Relaxed crystal structures

Al2Sn2O7 (C2/c), relaxed in r2SCAN:
{"group": "C2/c", "cell": {"a": 7.825, "b": 7.204, "c": 10.424, "beta": 105.15}, "sites": [["Al", "8f", 0.1455, 0.0876, 0.4689], ["Sn", "8f", 0.2381, 0.2855, 0.7738], ["O", "4e", 0, 0.6269, 0.25], ["O", "8f", 0.0934, 0.1221, 0.0607], ["O", "8f", 0.1993, 0.311, 0.3883], ["O", "8f", 0.2906, 0.4766, 0.1658]]}
